Relaxed point defects in Na2Sn3O7 (Pnma)

Each is one defect in a periodic cell, named by the atoms that it adds and removes. Nearby atoms may have rearranged, and its site needn't be the most stable one. Unless it was free, the lattice is the bulk crystal's, which may come from another functional.

Sn in place of one O atom (Na24O83Sn37, charge +2), loosely relaxed in r2SCAN:
144
Lattice="0 9.3697 0 0 0 11.8866 16.4666 0 0" pbc="T T T"
O 15.026 3.637 0.527
O 15.042 6.869 0.567
O 15.047 0.633 0.657
O 7.405 0.728 0.675
O 7.384 3.842 0.682
O 7.402 6.982 0.674
Na 5.162 8.667 0.748
Na 5.208 2.478 0.803
Na 5.121 5.583 0.75
O 12.484 5.266 1.184
O 12.48 8.411 1.238
Na 1.174 0.603 1.287
O 12.505 2.13 1.32
Sn 8.635 2.274 1.35
Na 1.128 6.893 1.345
Na 1.24 3.831 1.413
Sn 8.618 5.399 1.354
Sn 8.639 8.52 1.351
O 10.021 0.7 1.471
O 10.012 3.823 1.462
O 10.017 6.937 1.472
Sn 14.556 5.294 1.772
Sn 14.56 8.397 1.85
Sn 14.606 2.129 1.977
O 3.107 2.424 2.17
O 3.1 5.519 2.19
O 3.096 8.638 2.161
Sn 11.779 3.714 2.519
Sn 11.784 6.837 2.522
Sn 11.777 0.582 2.55
O 16.371 5.342 2.631
O 16.449 2.246 2.707
O 16.387 8.487 2.687
O 5.578 0.846 2.841
O 5.578 3.964 2.867
O 5.571 7.083 2.854
O 13.824 3.746 3.057
O 13.798 6.819 3.069
O 13.804 0.568 3.165
O 8.163 2.381 3.255
O 8.157 5.506 3.257
O 8.164 8.636 3.253
Sn 3.572 0.841 3.367
Sn 3.584 3.968 3.433
Sn 3.567 7.087 3.415
O 11.338 5.272 3.732
O 11.33 2.16 3.758
O 11.323 8.384 3.755
Sn 6.341 2.4 4.134
Sn 6.337 5.525 4.145
Sn 6.338 8.642 4.121
O 1.807 0.804 4.426
O 1.766 3.959 4.397
O 1.749 7.042 4.386
Sn 0.378 5.503 4.549
Na 9.307 0.861 4.633
Sn 0.462 2.371 4.629
Na 9.312 3.978 4.612
Na 9.309 7.109 4.633
Sn 0.414 8.633 4.598
O 4.227 2.384 4.716
O 4.23 5.527 4.725
O 4.233 8.653 4.697
Na 13.369 5.149 5.138
Na 13.42 1.983 5.196
O 15.626 3.932 5.239
O 15.609 7.063 5.244
Na 13.315 8.281 5.19
O 6.808 0.833 5.348
O 6.839 3.957 5.35
O 6.841 7.09 5.342
O 15.734 0.834 5.372
O 9.661 2.419 6.45
Na 3.582 0.75 6.452
O 9.67 5.562 6.456
O 9.666 8.674 6.464
O 0.95 8.539 6.637
O 0.971 2.481 6.672
Na 3.107 3.872 6.687
O 0.876 5.501 6.658
Na 3.059 7.01 6.694
O 12.307 0.857 7.085
O 12.303 3.998 7.071
O 12.302 7.131 7.116
Na 7.161 2.417 7.194
Na 7.151 5.546 7.195
Na 7.173 8.656 7.186
Sn 16.116 3.954 7.309
Sn 16.108 7.073 7.317
Sn 16.361 0.81 7.513
O 14.768 5.503 7.517
O 14.837 2.364 7.559
Sn 10.147 3.99 7.637
O 14.825 8.68 7.598
Sn 10.158 0.868 7.664
Sn 10.155 7.12 7.681
O 5.192 0.762 8.132
O 5.176 3.88 8.146
O 5.189 7.001 8.119
Sn 12.937 2.432 8.337
Sn 12.913 5.571 8.392
Sn 12.94 8.691 8.433
O 8.348 0.841 8.572
O 8.348 3.958 8.58
O 8.34 7.081 8.567
O 2.735 8.493 8.747
O 2.711 2.419 8.821
O 2.707 5.458 8.828
O 10.929 2.459 8.919
O 10.916 5.543 8.933
O 10.918 8.684 8.932
O 0.131 7.054 9.234
O 0.152 3.881 9.29
Sn 4.729 5.459 9.345
Sn 4.722 8.557 9.343
Sn 4.715 2.317 9.357
O 13.368 4.008 9.616
O 13.226 0.905 9.697
O 13.391 7.113 9.665
Sn 1.923 0.733 9.855
Sn 2.054 3.954 10.122
Sn 1.953 7.027 10.105
O 6.48 2.299 10.379
O 6.495 5.455 10.363
O 6.5 8.56 10.36
Sn 7.857 0.743 10.476
Sn 7.811 3.866 10.476
Na 15.347 5.571 10.501
Sn 7.89 6.995 10.478
O 3.957 0.759 10.591
Sn 15.727 2.347 10.623
O 4.073 3.892 10.704
O 4.041 7.015 10.672
Na 15.28 8.418 10.681
Na 10.827 4.062 10.796
Na 11.011 0.615 10.972
O 9.108 2.308 11.134
O 9.078 5.408 11.149
O 9.116 8.556 11.145
O 1.327 2.324 11.229
O 1.353 8.661 11.186
Na 13.115 2.704 11.296
O 1.444 5.462 11.329
Na 11.634 7.008 11.26

Sn in place of one O atom (Na24O83Sn37, charge +4), loosely relaxed in r2SCAN:
144
Lattice="0 9.3697 0 0 0 11.8866 16.4666 0 0" pbc="T T T"
Sn 2.792 1.186 0.042
O 7.4 0.752 0.61
O 14.908 0.796 0.623
O 7.387 3.856 0.608
O 14.961 3.941 0.626
O 7.359 6.997 0.607
O 14.978 7.056 0.63
Na 5.193 5.418 0.692
Na 5.47 8.499 0.788
Na 5.634 2.312 0.853
O 12.383 2.369 1.202
O 12.388 5.476 1.211
O 12.391 8.59 1.197
Sn 8.655 2.318 1.304
Sn 8.575 5.438 1.314
Sn 8.615 8.559 1.306
O 9.967 0.75 1.438
Na 0.517 0.8 1.429
Na 0.843 4.07 1.418
Na 0.894 7.012 1.374
O 9.952 3.902 1.458
O 9.934 6.994 1.455
Sn 14.42 2.383 1.843
Sn 14.439 5.493 1.84
O 3.201 2.101 1.86
Sn 14.416 8.593 1.873
O 3.044 8.59 2.005
O 3.028 5.408 2.062
Sn 11.709 0.791 2.491
Sn 11.699 3.921 2.519
Sn 11.69 7.033 2.498
O 16.251 2.421 2.7
O 16.25 5.524 2.73
O 16.258 8.567 2.695
O 5.538 0.718 2.82
O 5.512 3.841 2.773
O 5.508 6.993 2.796
O 13.69 0.802 3.111
O 13.689 3.927 3.125
O 13.679 7.04 3.125
O 8.102 2.296 3.201
O 8.072 5.42 3.218
O 8.103 8.559 3.212
Sn 3.536 0.684 3.343
Sn 3.532 3.887 3.288
Sn 3.508 6.979 3.287
O 11.202 2.345 3.703
O 11.199 5.48 3.719
O 11.209 8.601 3.699
Sn 6.305 2.299 4.081
Sn 6.273 5.43 4.098
Sn 6.305 8.541 4.097
O 1.707 0.796 4.267
O 1.737 3.903 4.287
O 1.737 7.031 4.333
O 4.097 2.31 4.543
Na 9.35 0.749 4.555
Sn 0.368 2.379 4.567
Na 9.302 3.876 4.578
O 4.16 5.422 4.617
Sn 0.362 5.489 4.599
Na 9.302 6.987 4.572
O 4.14 8.526 4.633
Sn 0.374 8.591 4.562
O 15.603 0.812 5.196
Na 13.102 2.362 5.181
Na 13.126 5.476 5.166
Na 13.117 8.577 5.16
O 6.704 3.858 5.316
O 15.667 3.944 5.339
O 6.747 6.99 5.32
O 15.648 7.045 5.324
O 6.653 0.748 5.351
Na 3.624 0.725 6.409
O 9.693 2.36 6.411
Na 3.261 3.944 6.442
O 9.693 5.475 6.414
O 9.691 8.593 6.411
Na 3.219 7.009 6.564
O 0.918 8.643 6.635
O 0.939 2.359 6.659
O 0.965 5.511 6.711
O 12.34 0.804 7.063
O 12.355 3.94 7.089
Na 7.224 5.493 7.146
O 12.356 7.03 7.077
Na 7.256 8.577 7.139
Sn 16.021 0.838 7.186
Na 7.213 2.361 7.166
Sn 16.203 3.936 7.396
Sn 16.181 7.075 7.372
O 14.808 8.612 7.548
Sn 10.173 0.795 7.615
O 14.803 2.401 7.551
Sn 10.187 3.922 7.63
Sn 10.188 7.034 7.625
O 14.925 5.513 7.77
O 4.917 3.731 8.141
O 5.077 6.896 8.136
O 5.025 0.695 8.239
Sn 12.921 2.368 8.412
Sn 12.949 5.487 8.448
Sn 12.917 8.61 8.387
O 8.352 0.777 8.496
O 8.356 3.915 8.495
O 8.365 7.018 8.502
O 10.923 2.349 8.892
O 10.933 5.488 8.904
O 2.759 8.427 8.871
O 10.924 8.615 8.891
O 2.642 5.338 9.007
Sn 1.232 0.345 9.344
O 0.172 3.693 9.326
O 0.293 7.483 9.31
Sn 4.695 5.334 9.366
Sn 4.758 8.451 9.398
O 2.625 1.939 9.538
Sn 4.713 2.239 9.481
O 13.425 0.799 9.633
O 13.362 3.911 9.682
O 13.355 7.072 9.672
Sn 2.054 6.944 10.216
O 6.577 2.316 10.251
Sn 1.899 3.843 10.312
O 6.515 5.394 10.27
O 6.569 8.526 10.259
Sn 7.932 0.738 10.415
Sn 7.944 3.865 10.414
Sn 7.918 6.97 10.413
Na 15.298 5.506 10.645
Na 15.017 2.504 10.703
O 4.027 3.79 10.797
O 4.077 6.96 10.756
Na 14.742 8.551 10.791
O 4.497 0.709 11.1
Na 11.28 0.801 11.071
O 9.155 2.303 11.107
O 9.126 5.434 11.118
Na 11.28 7.023 11.086
O 9.138 8.543 11.11
Na 11.435 3.931 11.189
O 1.611 8.995 11.276
O 1.305 5.519 11.397
O 1.319 2.498 11.758

Sn in place of one O atom (Na24O83Sn37, charge +3, atomic moments summing to 0.8 μB), loosely relaxed in r2SCAN:
144
Lattice="0 9.3697 0 0 0 11.8866 16.4666 0 0" pbc="T T T"
Sn 2.917 0.774 0.359
O 14.883 0.742 0.572
O 7.383 0.759 0.642
O 7.378 3.869 0.635
O 14.996 3.865 0.59
O 7.372 7.016 0.637
O 14.995 6.993 0.591
Na 5.048 5.482 0.661
Na 5.573 2.424 0.819
Na 5.58 8.511 0.814
O 12.379 2.315 1.196
O 12.394 5.424 1.202
O 12.378 8.537 1.198
Na 0.465 0.739 1.337
Sn 8.638 2.32 1.324
Na 0.921 3.95 1.343
Sn 8.57 5.441 1.332
Sn 8.636 8.564 1.325
Na 0.94 6.922 1.352
O 9.97 0.756 1.463
O 9.949 3.896 1.479
O 9.945 6.986 1.479
Sn 14.422 2.322 1.816
Sn 14.46 5.428 1.797
Sn 14.42 8.531 1.819
O 3.086 2.264 2.065
O 3.039 5.48 2.126
O 3.076 8.678 2.073
Sn 11.719 0.737 2.507
Sn 11.708 3.869 2.515
Sn 11.706 6.975 2.511
O 16.261 2.342 2.665
O 16.273 5.435 2.684
O 16.257 8.523 2.67
O 5.511 3.893 2.827
O 5.509 7.055 2.832
O 5.512 0.786 2.868
O 13.712 0.74 3.085
O 13.708 3.868 3.086
O 13.705 6.979 3.087
O 8.103 2.339 3.223
O 8.083 5.47 3.236
O 8.103 8.6 3.223
Sn 3.517 3.926 3.356
Sn 3.519 7.02 3.374
Sn 3.532 0.787 3.484
O 11.237 2.296 3.718
O 11.235 5.422 3.734
O 11.237 8.546 3.717
Sn 6.308 2.352 4.127
Sn 6.282 5.474 4.119
Sn 6.31 8.593 4.13
O 1.68 0.78 4.333
O 1.702 3.901 4.321
O 1.702 7.031 4.33
Na 9.326 0.801 4.591
Sn 0.333 2.356 4.556
Na 9.296 3.929 4.599
Sn 0.333 5.468 4.577
Na 9.297 7.046 4.599
Sn 0.331 8.576 4.56
O 4.133 2.374 4.687
O 4.164 5.467 4.674
O 4.134 8.575 4.693
Na 13.179 2.286 5.179
Na 13.182 5.403 5.194
Na 13.17 8.514 5.185
O 15.591 0.781 5.256
O 6.76 3.913 5.335
O 15.605 3.914 5.296
O 6.764 7.032 5.336
O 15.601 7.02 5.299
O 6.737 0.789 5.355
O 9.678 2.36 6.429
O 9.686 5.479 6.429
O 9.679 8.598 6.429
Na 3.301 0.789 6.637
O 0.903 2.348 6.623
Na 3.201 3.917 6.594
O 0.904 8.582 6.627
O 0.915 5.469 6.673
Na 3.133 7.03 6.651
O 12.316 0.792 7.073
O 12.33 3.927 7.095
O 12.332 7.03 7.093
Na 7.185 2.37 7.187
Na 7.196 5.486 7.17
Na 7.183 8.598 7.192
Sn 16.101 0.783 7.285
Sn 16.154 3.902 7.363
Sn 16.148 7.031 7.367
Sn 10.158 0.794 7.635
O 14.799 2.342 7.55
Sn 10.175 3.92 7.642
Sn 10.177 7.037 7.641
O 14.802 8.594 7.565
O 14.845 5.466 7.662
O 5.1 3.862 8.115
O 5.099 7.006 8.118
O 5.113 0.748 8.162
Sn 12.916 2.353 8.401
Sn 12.915 8.606 8.405
O 8.346 0.789 8.524
O 8.359 3.92 8.521
Sn 12.935 5.481 8.454
O 8.36 7.028 8.522
O 2.703 2.259 8.882
O 10.921 2.347 8.908
O 2.681 5.441 8.885
O 10.924 5.48 8.92
O 2.702 8.604 8.881
O 10.919 8.613 8.91
O 0.17 3.69 9.294
Sn 4.721 5.432 9.335
O 0.175 7.21 9.301
Sn 4.73 2.316 9.375
Sn 4.73 8.553 9.377
Sn 1.358 0.75 9.533
O 13.416 0.796 9.642
O 13.356 3.897 9.675
O 13.347 7.062 9.678
Sn 1.991 3.863 10.141
Sn 1.993 7.013 10.153
O 6.554 2.341 10.288
O 6.519 5.442 10.305
O 6.556 8.547 10.288
Sn 7.906 0.76 10.437
Sn 7.918 3.883 10.433
Sn 7.914 6.999 10.433
Na 15.405 5.437 10.594
Na 14.943 2.451 10.661
O 4.047 3.856 10.697
O 4.051 7.013 10.701
Na 14.956 8.425 10.67
O 4.376 0.752 10.854
Na 11.313 0.851 11.09
O 9.139 2.316 11.132
Na 11.362 3.981 11.145
O 9.118 5.444 11.14
Na 11.327 7.086 11.12
O 9.136 8.568 11.132
O 1.544 2.099 11.277
O 1.408 5.436 11.331
O 1.556 8.79 11.284

Sn in place of one Na atom (Na23O84Sn37, charge +3), loosely relaxed in r2SCAN:
144
Lattice="0 9.3697 0 0 0 11.8866 16.4666 0 0" pbc="T T T"
O 15.395 0.787 0.621
O 15.134 3.906 0.587
O 15.136 7.037 0.587
O 7.389 0.784 0.663
Na 5.284 2.329 0.733
O 7.391 3.901 0.659
Na 5.177 5.462 0.738
O 7.391 7.036 0.66
Na 5.287 8.592 0.736
O 12.514 2.339 1.147
O 12.515 8.603 1.147
O 12.495 5.471 1.188
Sn 1.057 0.789 1.343
Sn 8.636 2.346 1.331
Sn 8.624 5.469 1.329
Sn 8.636 8.591 1.331
Na 1.062 4.031 1.359
Na 1.063 6.911 1.36
O 10.006 0.784 1.475
O 10.003 3.909 1.488
O 10.004 7.029 1.489
Sn 14.567 2.369 1.767
Sn 14.559 5.472 1.79
Sn 14.569 8.574 1.768
O 2.824 2.191 2.204
O 2.99 5.459 2.178
O 2.833 8.72 2.209
Sn 11.816 0.785 2.447
Sn 11.806 3.908 2.476
Sn 11.807 7.034 2.476
O 0.04 2.218 2.611
O 0.043 8.725 2.611
O 16.348 5.47 2.722
O 5.497 0.775 2.834
O 5.462 3.866 2.796
O 5.464 7.055 2.798
O 13.873 0.786 2.957
O 13.836 3.884 3.036
O 13.837 7.06 3.037
O 8.123 2.341 3.235
O 8.079 5.464 3.223
O 8.124 8.588 3.235
Sn 3.485 3.895 3.391
Sn 3.486 7.025 3.391
Sn 3.551 0.774 3.503
O 11.372 2.334 3.685
O 11.358 5.471 3.704
O 11.373 8.607 3.686
Sn 6.308 2.342 4.104
Sn 6.263 5.462 4.096
Sn 6.31 8.581 4.105
O 1.719 3.903 4.425
O 1.72 7.024 4.427
O 1.751 0.779 4.512
Na 9.343 0.779 4.584
Sn 0.394 2.339 4.642
Na 9.292 3.916 4.6
Sn 0.338 5.465 4.636
Na 9.293 7.011 4.6
Sn 0.395 8.589 4.642
O 4.164 2.369 4.693
O 4.167 5.46 4.679
O 4.167 8.552 4.696
O 6.747 0.778 5.324
O 15.628 0.779 5.262
Na 13.208 2.367 5.27
O 6.755 3.907 5.31
O 15.626 3.872 5.288
Na 13.138 5.466 5.294
O 6.756 7.016 5.311
O 15.626 7.057 5.289
Na 13.207 8.565 5.271
O 9.674 2.344 6.439
O 9.674 5.463 6.445
O 9.675 8.583 6.439
Na 3.214 3.93 6.64
Na 3.214 7.013 6.642
Na 3.094 0.788 6.71
O 0.896 2.334 6.72
O 0.883 5.464 6.705
O 0.896 8.595 6.72
O 12.305 0.779 7.115
O 12.305 3.906 7.116
O 12.305 7.023 7.115
Na 7.141 2.344 7.192
Na 7.156 5.462 7.183
Na 7.14 8.582 7.192
Sn 16.104 0.779 7.394
Sn 16.136 3.897 7.419
Sn 16.137 7.032 7.42
O 14.77 2.346 7.543
O 14.771 8.583 7.544
O 14.792 5.465 7.563
Sn 10.152 0.779 7.654
Sn 10.157 3.902 7.664
Sn 10.157 7.024 7.664
O 5.014 0.785 8.153
O 5.059 3.903 8.17
O 5.06 7.038 8.171
O 8.326 0.779 8.536
Sn 12.913 2.339 8.451
O 8.33 3.903 8.541
Sn 12.925 5.465 8.46
O 8.33 7.025 8.541
Sn 12.913 8.588 8.451
O 10.904 2.336 8.938
O 10.91 5.463 8.941
O 10.904 8.59 8.938
O 2.613 2.371 9.002
O 2.648 5.471 8.96
O 2.613 8.569 9.003
O 0.097 0.783 9.32
Sn 4.673 2.345 9.418
O 0.128 3.876 9.357
Sn 4.674 5.47 9.411
O 0.129 7.06 9.358
Sn 4.673 8.595 9.42
O 13.369 0.779 9.695
O 13.368 3.897 9.689
O 13.369 7.031 9.69
Sn 1.919 0.785 10.148
Sn 1.937 3.923 10.228
Sn 1.938 7.018 10.23
O 6.502 2.342 10.334
O 6.495 5.468 10.34
O 6.502 8.594 10.335
Sn 7.88 0.784 10.453
Na 15.258 2.367 10.54
Sn 7.876 3.907 10.454
Sn 7.876 7.03 10.455
Na 15.257 8.568 10.54
Na 15.32 5.468 10.597
O 4.025 0.786 10.739
O 4.021 3.899 10.77
O 4.022 7.04 10.771
Na 11.25 0.78 11.035
O 9.118 2.344 11.135
Na 11.302 3.901 11.066
O 9.113 5.468 11.138
Na 11.304 7.029 11.066
O 9.118 8.593 11.135
O 1.417 5.47 11.445
O 1.399 2.186 11.6
O 1.402 8.759 11.604

Sn in place of one Na atom (Na23O84Sn37, charge +1), loosely relaxed in r2SCAN:
144
Lattice="0 9.3697 0 0 0 11.8866 16.4666 0 0" pbc="T T T"
O 15.045 3.9 0.539
O 15.045 7.033 0.539
O 15.211 0.782 0.592
O 7.36 0.781 0.73
O 7.364 3.904 0.729
O 7.364 7.03 0.729
Na 5.162 2.349 0.784
Na 5.083 5.467 0.751
Na 5.165 8.582 0.785
O 12.43 2.34 1.169
O 12.425 5.467 1.188
O 12.431 8.594 1.17
Sn 1.004 0.78 1.298
Na 1.144 3.991 1.3
Na 1.146 6.939 1.301
Sn 8.597 2.343 1.408
Sn 8.595 5.467 1.408
Sn 8.597 8.59 1.408
O 9.966 0.782 1.539
O 9.966 3.904 1.545
O 9.967 7.03 1.545
Sn 14.538 5.467 1.748
Sn 14.502 2.367 1.753
Sn 14.503 8.566 1.753
O 3.134 2.365 2.225
O 3.1 5.466 2.227
O 3.137 8.567 2.226
Sn 11.773 0.782 2.5
Sn 11.772 3.911 2.511
Sn 11.772 7.023 2.512
O 16.363 2.324 2.629
O 16.354 5.467 2.636
O 16.362 8.609 2.63
O 5.573 0.781 2.938
O 5.572 3.908 2.948
O 5.573 7.024 2.947
O 13.803 0.782 2.978
O 13.79 3.907 3.021
O 13.79 7.028 3.022
O 8.141 2.343 3.323
O 8.145 5.465 3.323
O 8.141 8.589 3.322
Sn 3.57 0.781 3.452
Sn 3.566 3.914 3.471
Sn 3.567 7.018 3.471
O 11.354 2.341 3.738
O 11.354 8.594 3.738
O 11.345 5.467 3.752
Sn 6.326 2.343 4.217
Sn 6.331 5.466 4.216
Sn 6.326 8.588 4.217
O 1.72 0.781 4.375
O 1.722 3.902 4.392
O 1.722 7.03 4.391
Sn 0.361 5.466 4.549
Sn 0.369 2.348 4.576
Sn 0.37 8.584 4.576
Na 9.322 0.781 4.675
Na 9.323 3.905 4.68
Na 9.322 7.026 4.678
O 4.192 2.337 4.785
O 4.194 5.466 4.794
O 4.192 8.595 4.785
O 15.6 0.78 5.216
O 15.594 3.9 5.222
Na 13.301 5.464 5.224
O 15.595 7.032 5.223
Na 13.25 2.356 5.26
Na 13.253 8.57 5.26
O 6.815 0.781 5.427
O 6.816 3.904 5.43
O 6.817 7.027 5.43
O 9.663 2.341 6.518
O 9.658 5.464 6.521
O 9.663 8.587 6.517
O 0.86 2.339 6.641
O 0.855 5.466 6.629
O 0.861 8.594 6.642
Na 3.201 0.782 6.675
Na 3.197 3.909 6.697
Na 3.199 7.022 6.698
O 12.272 0.78 7.142
O 12.269 3.899 7.14
O 12.268 7.029 7.138
Sn 16.082 0.781 7.314
Na 7.143 2.341 7.279
Sn 16.09 3.906 7.313
Na 7.151 5.463 7.279
Sn 16.091 7.025 7.315
Na 7.143 8.585 7.281
O 14.721 5.465 7.445
O 14.723 2.343 7.456
O 14.724 8.587 7.457
Sn 10.153 0.779 7.729
Sn 10.156 3.902 7.732
Sn 10.156 7.026 7.731
O 5.152 0.781 8.174
O 5.152 3.904 8.171
O 5.152 7.03 8.172
Sn 12.92 2.34 8.46
Sn 12.923 5.465 8.452
Sn 12.92 8.588 8.46
O 8.339 0.779 8.621
O 8.341 3.901 8.622
O 8.341 7.028 8.622
O 2.682 2.35 8.838
O 2.687 5.467 8.835
O 2.681 8.583 8.84
O 10.919 2.338 9.007
O 10.922 5.464 9.004
O 10.919 8.589 9.006
O 0.092 0.781 9.223
O 0.099 3.911 9.221
O 0.099 7.023 9.223
Sn 4.693 2.344 9.401
Sn 4.695 5.466 9.397
Sn 4.692 8.589 9.402
O 13.393 0.779 9.69
O 13.392 3.904 9.679
O 13.393 7.025 9.679
Sn 1.926 0.782 10.059
Sn 1.92 3.916 10.095
Sn 1.92 7.017 10.097
O 6.492 2.343 10.396
O 6.495 5.466 10.394
O 6.493 8.589 10.396
Sn 7.86 0.782 10.529
Na 15.352 2.372 10.536
Sn 7.865 3.904 10.531
Sn 7.866 7.028 10.531
Na 15.351 8.561 10.536
Na 15.365 5.466 10.568
O 4.009 0.782 10.698
O 4.021 3.905 10.705
O 4.021 7.026 10.706
Na 11.28 0.78 11.101
Na 11.349 3.906 11.132
Na 11.355 7.023 11.132
O 9.098 2.34 11.21
O 9.099 5.466 11.212
O 9.098 8.593 11.21
O 1.38 2.341 11.302
O 1.418 5.465 11.325
O 1.379 8.593 11.305

Sn in place of one Na atom (Na23O84Sn37, charge +2, atomic moments summing to 0.9 μB), loosely relaxed in r2SCAN:
144
Lattice="0 9.3697 0 0 0 11.8866 16.4666 0 0" pbc="T T T"
O 15.084 3.901 0.544
O 15.084 7.033 0.544
O 15.308 0.783 0.581
O 7.373 0.781 0.719
O 7.379 3.902 0.717
O 7.379 7.031 0.717
Na 5.187 2.346 0.788
Na 5.134 5.466 0.773
Na 5.192 8.583 0.79
O 12.465 2.339 1.155
O 12.454 5.467 1.189
O 12.466 8.595 1.155
Sn 0.962 0.782 1.252
Na 1.136 4.016 1.349
Sn 8.612 2.343 1.393
Sn 8.61 5.467 1.392
Na 1.14 6.918 1.35
Sn 8.613 8.591 1.393
O 9.984 0.782 1.526
O 9.983 3.904 1.537
O 9.984 7.03 1.537
Sn 14.527 2.373 1.744
Sn 14.528 8.561 1.743
Sn 14.55 5.468 1.751
O 3.033 2.326 2.212
O 3.071 5.466 2.209
O 3.037 8.604 2.213
Sn 11.796 0.781 2.477
Sn 11.791 3.909 2.502
Sn 11.791 7.025 2.502
O 16.436 2.272 2.588
O 16.436 8.662 2.588
O 16.351 5.468 2.664
O 5.549 0.781 2.9
O 13.847 0.782 2.942
O 5.54 3.896 2.897
O 5.541 7.036 2.898
O 13.82 3.894 3.018
O 13.82 7.04 3.018
O 8.136 2.342 3.304
O 8.125 5.466 3.299
O 8.137 8.591 3.303
Sn 3.544 3.908 3.442
Sn 3.545 7.023 3.443
Sn 3.56 0.781 3.451
O 11.382 2.334 3.721
O 11.37 5.467 3.742
O 11.382 8.599 3.722
Sn 6.317 2.344 4.182
Sn 6.307 5.466 4.18
Sn 6.318 8.588 4.182
O 1.731 0.781 4.411
O 1.718 3.905 4.391
O 1.718 7.027 4.391
Sn 0.384 2.346 4.583
Sn 0.353 5.466 4.579
Sn 0.385 8.585 4.583
Na 9.327 0.782 4.652
Na 9.311 3.912 4.659
Na 9.31 7.02 4.659
O 4.18 2.345 4.751
O 4.183 5.466 4.756
O 4.181 8.587 4.751
O 15.615 0.78 5.215
O 15.608 3.886 5.238
Na 13.278 5.463 5.246
O 15.609 7.044 5.239
Na 13.233 2.36 5.276
Na 13.238 8.565 5.274
O 6.785 0.781 5.398
O 6.787 3.906 5.395
O 6.788 7.026 5.395
O 9.666 2.343 6.499
O 9.659 5.464 6.504
O 9.666 8.586 6.499
Na 3.218 0.781 6.654
O 0.875 2.338 6.659
Na 3.194 3.921 6.693
O 0.869 5.465 6.656
Na 3.196 7.012 6.694
O 0.875 8.594 6.659
O 12.282 0.78 7.137
O 12.281 3.901 7.135
O 12.281 7.028 7.134
Na 7.145 5.463 7.25
Sn 16.091 0.781 7.329
Na 7.143 2.344 7.251
Na 7.142 8.584 7.251
Sn 16.112 3.901 7.352
Sn 16.113 7.03 7.353
O 14.743 2.344 7.483
O 14.755 5.465 7.488
O 14.743 8.586 7.483
Sn 10.149 0.78 7.712
Sn 10.153 3.904 7.717
Sn 10.154 7.025 7.717
O 5.09 0.781 8.178
O 5.113 3.904 8.189
O 5.113 7.028 8.19
Sn 12.918 2.34 8.458
Sn 12.925 5.465 8.453
Sn 12.918 8.589 8.457
O 8.331 0.779 8.603
O 8.334 3.902 8.605
O 8.335 7.027 8.605
O 2.647 2.366 8.915
O 2.663 5.467 8.909
O 2.647 8.566 8.916
O 10.914 2.338 8.99
O 10.921 5.465 8.99
O 10.915 8.591 8.99
O 0.093 0.781 9.246
O 0.114 3.89 9.276
O 0.114 7.042 9.276
Sn 4.683 2.346 9.423
Sn 4.679 5.466 9.424
Sn 4.682 8.587 9.423
O 13.39 0.78 9.692
O 13.391 3.902 9.68
O 13.392 7.028 9.68
Sn 1.919 0.781 10.073
Sn 1.919 3.913 10.17
Sn 1.919 7.019 10.171
O 6.49 2.342 10.392
O 6.488 5.466 10.393
O 6.49 8.59 10.391
Sn 7.864 0.781 10.516
Na 15.3 2.371 10.514
Sn 7.866 3.905 10.516
Sn 7.867 7.027 10.516
Na 15.301 8.56 10.514
Na 15.34 5.466 10.569
O 4.002 0.781 10.717
O 4.008 3.897 10.75
O 4.008 7.035 10.751
Na 11.254 0.78 11.073
Na 11.33 3.903 11.11
Na 11.336 7.025 11.111
O 9.102 2.341 11.193
O 9.102 5.466 11.194
O 9.102 8.592 11.193
O 1.362 2.257 11.433
O 1.406 5.466 11.387
O 1.363 8.676 11.435
